Relaxed crystal structures

KMnSe2 (I-4m2), relaxed in r2SCAN:
{"group": "I-4m2", "cell": {"a": 3.914, "c": 13.953}, "sites": [["K", "2a", 0, 0, 0], ["Mn", "2c", 0, 0.5, 0.25], ["Se", "4e", 0, 0, 0.3558]]}

KMnSe2 (I-42d), relaxed in r2SCAN:
{"group": "I-42d", "cell": {"a": 7.492, "c": 7.984}, "sites": [["Mn", "4a", 0, 0, 0], ["K", "4b", 0, 0, 0.5], ["Se", "8d", 0.1585, 0.25, 0.125]]}

CuMnSe2 (I-42d), relaxed in r2SCAN:
{"group": "I-42d", "cell": {"a": 5.605, "c": 11.302}, "sites": [["Cu", "4a", 0, 0, 0], ["Mn", "4b", 0, 0, 0.5], ["Se", "8d", 0.2368, 0.25, 0.125]]}

LiMnSe2 (I-42d), relaxed in r2SCAN:
{"group": "I-42d", "cell": {"a": 5.911, "c": 10.902}, "sites": [["Li", "4a", 0, 0, 0], ["Mn", "4b", 0, 0, 0.5], ["Se", "8d", 0.2701, 0.25, 0.125]]}

CuMnSe2 (R3m), relaxed in r2SCAN:
{"group": "R3m", "cell": {"a": 3.82, "c": 18.899}, "sites": [["Mn", "3a", 0, 0, 0], ["Cu", "3a", 0, 0, 0.1424], ["Se", "3a", 0, 0, 0.2653], ["Se", "3a", 0, 0, 0.755]]}

LiMnS2 (C2/m), relaxed in r2SCAN:
{"group": "C2/m", "cell": {"a": 5.948, "b": 3.602, "c": 6.046, "beta": 92.31}, "sites": [["Li", "2a", 0, 0, 0], ["Mn", "2c", 0, 0, 0.5], ["S", "4i", 0.3282, 0, 0.7272]]}

KMnS2 (P-1), relaxed in r2SCAN:
{"group": "P-1", "cell": {"a": 3.985, "b": 6.331, "c": 7.303, "alpha": 97.43, "beta": 102.05, "gamma": 98.5}, "sites": [["K", "1a", 0, 0, 0], ["K", "1e", 0.5, 0.5, 0], ["Mn", "2i", 0.2381, 0.7508, 0.4968], ["S", "2i", 0.1001, 0.4037, 0.3116], ["S", "2i", 0.3906, 0.0988, 0.6847]]}

CuMnS2 (I-42d), relaxed in r2SCAN:
{"group": "I-42d", "cell": {"a": 5.317, "c": 10.721}, "sites": [["Cu", "4a", 0, 0, 0], ["Mn", "4b", 0, 0, 0.5], ["S", "8d", 0.2386, 0.25, 0.125]]}

AgMnS2 (I-42d), relaxed in r2SCAN:
{"group": "I-42d", "cell": {"a": 5.672, "c": 10.737}, "sites": [["Ag", "4a", 0, 0, 0], ["Mn", "4b", 0, 0, 0.5], ["S", "8d", 0.2809, 0.25, 0.125]]}

CuMnS2 (Pna21), relaxed in r2SCAN:
{"group": "Pna2_1", "cell": {"a": 6.485, "b": 7.443, "c": 6.295}, "sites": [["Cu", "4a", 0.0832, 0.6244, 0], ["Mn", "4a", 0.0838, 0.1243, -0.0023], ["S", "4a", 0.0882, 0.1313, 0.3712], ["S", "4a", 0.0793, 0.6195, 0.3603]]}

MnGaN2 (Pna21), relaxed in r2SCAN:
{"group": "Pna2_1", "cell": {"a": 5.475, "b": 6.553, "c": 5.134}, "sites": [["Ga", "4a", 0.0808, 0.6238, 0], ["Mn", "4a", 0.0766, 0.1234, -0.0019], ["N", "4a", 0.0834, 0.1306, 0.3773], ["N", "4a", 0.0839, 0.6207, 0.3813]]}

CuMnS2 (R3m), relaxed in r2SCAN:
{"group": "R3m", "cell": {"a": 3.599, "c": 18.231}, "sites": [["Mn", "3a", 0, 0, 0], ["Cu", "3a", 0, 0, 0.1457], ["S", "3a", 0, 0, 0.2658], ["S", "3a", 0, 0, 0.7538]]}

CuMnS2 (Cm), relaxed in r2SCAN:
{"group": "Cm", "cell": {"a": 6.837, "b": 3.377, "c": 6.741, "beta": 118.18}, "sites": [["Mn", "2a", 0, 0, 0], ["Cu", "2a", 0.0679, 0, 0.4343], ["S", "2a", 0.2356, 0, 0.8105], ["S", "2a", 0.6924, 0, 0.2819]]}

CuMnS2 (Pnma), relaxed in r2SCAN:
{"group": "Pnma", "cell": {"a": 6.52, "b": 3.409, "c": 12.605}, "sites": [["Mn", "4c", 0.3023, 0.25, 0.0507], ["Cu", "4c", 0.8472, 0.75, 0.1749], ["S", "4c", 0.6764, 0.25, 0.0827], ["S", "4c", 0.1904, 0.75, 0.1652]]}
